Relaxed surfaces of WTa2N12Si6Cs (P-62m)

Miller indices refer to the conventional cell with roughly a = 5.1 Å, c = 12.2 Å. A slab's termination, or an adsorbate's site, needn't be the most stable one. Unless it was free, the lattice is the bulk crystal's, which may come from another functional.

A (0001) slab (2 Cs, 24 N, 12 Si, 4 Ta and 2 W atoms), relaxed in RPBE:
44
Lattice="5.1348 0 0 0 8.8937 0 0 0 29.4061" pbc="T T F"
Cs 5.133 0 8.415
N 3.425 0 11.145
N 0.85 1.472 11.138
N 3.427 2.956 11.143
N 0.858 4.447 11.138
N 3.427 5.937 11.143
N 0.85 7.422 11.138
Si 1.713 0 11.737
Si 4.274 1.493 11.736
Si 1.714 2.971 11.696
Si 4.284 4.447 11.692
Si 1.714 5.923 11.696
Si 4.274 7.4 11.736
N 1.692 0 13.449
N 4.29 1.457 13.448
N 1.721 2.973 13.423
N 4.261 4.447 13.421
N 1.721 5.921 13.423
N 4.29 7.437 13.448
W 0.001 0 14.723
Ta 2.568 1.482 14.71
Ta 0.001 2.965 14.696
W 2.568 4.447 14.684
Ta 0.001 5.929 14.696
Ta 2.568 7.412 14.71
N 1.694 0 15.985
N 4.288 1.474 15.983
N 1.723 2.99 15.958
N 4.259 4.447 15.958
N 1.723 5.904 15.958
N 4.288 7.42 15.983
Si 1.716 0 17.714
Si 4.282 1.476 17.71
Si 1.707 2.954 17.67
Si 4.28 4.447 17.669
Si 1.707 5.94 17.67
Si 4.282 7.418 17.71
N 3.426 0 18.268
N 0.86 1.491 18.263
N 3.418 2.975 18.268
N 0.858 4.447 18.261
N 3.418 5.918 18.268
N 0.86 7.403 18.263
Cs 2.565 4.447 20.991

A (0001) slab with O added as an adsorbate (4 Cs, 48 N, 1 O, 24 Si, 8 Ta and 4 W atoms), relaxed in RPBE with the first 50 atoms held:
89
Lattice="5.1348 8.8937 0 -5.1348 8.8937 0 0 0 29.4061" pbc="T T F"
Cs -0.002 8.894 7.165
Cs 5.133 8.894 7.165
N 0.85 1.472 9.888
N -1.708 2.956 9.893
N 0.858 4.447 9.888
N -1.708 5.937 9.893
N 3.427 5.937 9.893
N -4.285 7.422 9.888
N 0.85 7.422 9.888
N -1.71 8.894 9.895
N 3.425 8.894 9.895
N 0.85 10.365 9.888
N -1.708 11.85 9.893
N 0.858 13.34 9.888
Si 1.714 2.971 10.446
Si -0.851 4.447 10.442
Si -3.42 5.923 10.446
Si 1.714 5.923 10.446
Si 1.714 11.864 10.446
Si -0.851 13.34 10.442
Si -0.861 1.493 10.486
Si -0.861 7.4 10.486
Si -3.422 8.894 10.487
Si 1.713 8.894 10.487
Si -0.861 10.387 10.486
Si -0.861 16.294 10.486
N -0.874 4.447 12.171
N -3.414 5.921 12.173
N 1.721 5.921 12.173
N -0.845 7.437 12.198
N 4.29 7.437 12.198
N -3.443 8.894 12.199
N 1.692 8.894 12.199
N -0.845 10.351 12.198
N 4.29 10.351 12.198
N -3.414 11.867 12.173
N 1.721 11.867 12.173
N -0.874 13.34 12.171
Ta 0.001 2.965 13.446
W -2.567 4.447 13.434
W 2.568 4.447 13.434
Ta 0.001 5.929 13.446
Ta 0.001 11.858 13.446
Ta 0.001 14.823 13.446
W 0.001 0 13.473
Ta -2.567 7.412 13.46
Ta 2.568 7.412 13.46
W 0.001 8.894 13.473
Ta -2.567 10.376 13.46
Ta 2.568 10.376 13.46
N -0.845 1.469 14.722
N 1.723 2.988 14.704
N -0.879 4.447 14.703
N 1.723 5.906 14.704
N -0.845 7.425 14.722
N -3.442 8.893 14.724
N 1.693 8.894 14.724
N -0.844 10.363 14.722
N 1.723 11.882 14.705
N -0.879 13.34 14.703
N 1.723 14.799 14.705
N -0.844 16.318 14.722
Si 1.711 2.964 16.444
Si -0.857 4.447 16.443
Si -3.423 5.929 16.445
Si 1.711 5.93 16.444
Si 1.711 11.858 16.445
Si -0.858 13.34 16.443
Si -0.853 1.481 16.466
Si -0.853 7.413 16.466
Si -3.421 8.894 16.468
Si 1.714 8.893 16.468
Si -0.853 10.374 16.465
Si -0.853 16.307 16.465
N 0.86 1.488 16.985
N -1.713 2.968 16.987
N 0.855 4.447 16.979
N -1.713 5.925 16.987
N 3.421 5.926 16.987
N -4.275 7.406 16.987
N 0.86 7.406 16.985
N -1.71 8.894 16.991
N 3.425 8.894 16.991
N 0.86 10.381 16.987
N -1.713 11.861 16.987
N 0.853 13.34 16.981
Cs 2.283 4.447 20.449
Cs -2.422 4.448 20.456
O -0.069 4.447 21.296

A (0001) slab with O added as an adsorbate (4 Cs, 48 N, 1 O, 24 Si, 8 Ta and 4 W atoms), relaxed in RPBE with the first 50 atoms held:
89
Lattice="5.1348 8.8937 0 -5.1348 8.8937 0 0 0 29.4061" pbc="T T F"
Cs -0.002 8.894 7.165
Cs 5.133 8.894 7.165
N 0.85 1.472 9.888
N -1.708 2.956 9.893
N 0.858 4.447 9.888
N -1.708 5.937 9.893
N 3.427 5.937 9.893
N -4.285 7.422 9.888
N 0.85 7.422 9.888
N -1.71 8.894 9.895
N 3.425 8.894 9.895
N 0.85 10.365 9.888
N -1.708 11.85 9.893
N 0.858 13.34 9.888
Si 1.714 2.971 10.446
Si -0.851 4.447 10.442
Si -3.42 5.923 10.446
Si 1.714 5.923 10.446
Si 1.714 11.864 10.446
Si -0.851 13.34 10.442
Si -0.861 1.493 10.486
Si -0.861 7.4 10.486
Si -3.422 8.894 10.487
Si 1.713 8.894 10.487
Si -0.861 10.387 10.486
Si -0.861 16.294 10.486
N -0.874 4.447 12.171
N -3.414 5.921 12.173
N 1.721 5.921 12.173
N -0.845 7.437 12.198
N 4.29 7.437 12.198
N -3.443 8.894 12.199
N 1.692 8.894 12.199
N -0.845 10.351 12.198
N 4.29 10.351 12.198
N -3.414 11.867 12.173
N 1.721 11.867 12.173
N -0.874 13.34 12.171
Ta 0.001 2.965 13.446
W -2.567 4.447 13.434
W 2.568 4.447 13.434
Ta 0.001 5.929 13.446
Ta 0.001 11.858 13.446
Ta 0.001 14.823 13.446
W 0.001 0 13.473
Ta -2.567 7.412 13.46
Ta 2.568 7.412 13.46
W 0.001 8.894 13.473
Ta -2.567 10.376 13.46
Ta 2.568 10.376 13.46
N -0.844 1.468 14.732
N 1.723 2.989 14.719
N -0.878 4.45 14.716
N 1.723 5.91 14.719
N -0.847 7.424 14.714
N -3.447 8.874 14.742
N 1.693 8.894 14.736
N -0.848 10.363 14.732
N 1.718 11.881 14.72
N -0.878 13.342 14.697
N 1.715 14.811 14.72
N -0.824 16.315 14.738
Si 1.711 2.978 16.446
Si -0.849 4.433 16.442
Si -3.39 5.87 16.422
Si 1.691 5.925 16.439
Si -0.848 7.408 16.414
Si 4.204 7.422 16.437
Si -3.394 8.965 16.44
Si 1.719 11.845 16.446
Si -0.858 13.334 16.399
Si -0.857 1.487 16.46
Si 1.703 8.9 16.461
Si -0.842 10.393 16.451
N 0.862 1.499 17.014
N -1.712 2.966 17.006
N 0.853 4.45 17.009
N -1.703 5.932 17.012
N 3.416 5.92 17.009
N 0.844 7.409 17.017
N -1.7 8.896 17.019
N 3.412 8.897 17.018
N 0.855 10.381 17.019
N -1.706 11.873 17.012
N 0.844 13.335 17.007
N -4.273 7.401 17.069
O 0.917 16.193 18.539
Cs -1.702 7.651 19.842
Cs -0.656 14.177 19.828

A (0001) slab (4 Cs, 48 N, 24 Si, 8 Ta and 4 W atoms), relaxed in RPBE with the first 50 atoms held:
88
Lattice="5.1348 8.8937 0 -5.1348 8.8937 0 0 0 29.4061" pbc="T T F"
Cs -0.002 8.894 7.165
Cs 5.133 8.894 7.165
N 0.85 1.472 9.888
N -1.708 2.956 9.893
N 0.858 4.447 9.888
N -1.708 5.937 9.893
N 3.427 5.937 9.893
N -4.285 7.422 9.888
N 0.85 7.422 9.888
N -1.71 8.894 9.895
N 3.425 8.894 9.895
N 0.85 10.365 9.888
N -1.708 11.85 9.893
N 0.858 13.34 9.888
Si 1.714 2.971 10.446
Si -0.851 4.447 10.442
Si -3.42 5.923 10.446
Si 1.714 5.923 10.446
Si 1.714 11.864 10.446
Si -0.851 13.34 10.442
Si -0.861 1.493 10.486
Si -0.861 7.4 10.486
Si -3.422 8.894 10.487
Si 1.713 8.894 10.487
Si -0.861 10.387 10.486
Si -0.861 16.294 10.486
N -0.874 4.447 12.171
N -3.414 5.921 12.173
N 1.721 5.921 12.173
N -0.845 7.437 12.198
N 4.29 7.437 12.198
N -3.443 8.894 12.199
N 1.692 8.894 12.199
N -0.845 10.351 12.198
N 4.29 10.351 12.198
N -3.414 11.867 12.173
N 1.721 11.867 12.173
N -0.874 13.34 12.171
Ta 0.001 2.965 13.446
W -2.567 4.447 13.434
W 2.568 4.447 13.434
Ta 0.001 5.929 13.446
Ta 0.001 11.858 13.446
Ta 0.001 14.823 13.446
W 0.001 0 13.473
Ta -2.567 7.412 13.46
Ta 2.568 7.412 13.46
W 0.001 8.894 13.473
Ta -2.567 10.376 13.46
Ta 2.568 10.376 13.46
N -0.847 1.474 14.734
N 1.723 2.99 14.709
N -0.876 4.447 14.708
N 1.723 5.904 14.709
N -0.847 7.42 14.734
N -3.441 8.894 14.736
N 1.694 8.894 14.736
N -0.847 10.368 14.734
N 1.723 11.883 14.709
N -0.876 13.34 14.708
N 1.723 14.798 14.709
N -0.847 16.313 14.734
Si -0.855 4.447 16.418
Si -3.428 5.94 16.421
Si 1.707 5.94 16.421
Si -3.428 11.847 16.421
Si 1.707 11.847 16.421
Si -0.855 13.34 16.419
Si -0.853 1.476 16.46
Si -0.853 7.417 16.46
Si 4.282 7.417 16.46
Si -3.418 8.894 16.464
Si 1.716 8.894 16.464
Si -0.853 10.37 16.46
N 0.86 1.49 17.013
N -1.717 2.975 17.018
N 0.857 4.447 17.011
N -1.717 5.918 17.018
N 3.418 5.918 17.018
N -4.275 7.403 17.013
N 0.86 7.403 17.013
N -1.709 8.894 17.018
N 3.426 8.894 17.018
N 0.86 10.384 17.013
N -1.717 11.869 17.019
N 0.857 13.34 17.011
Cs -2.567 4.447 19.742
Cs 2.567 4.447 19.742
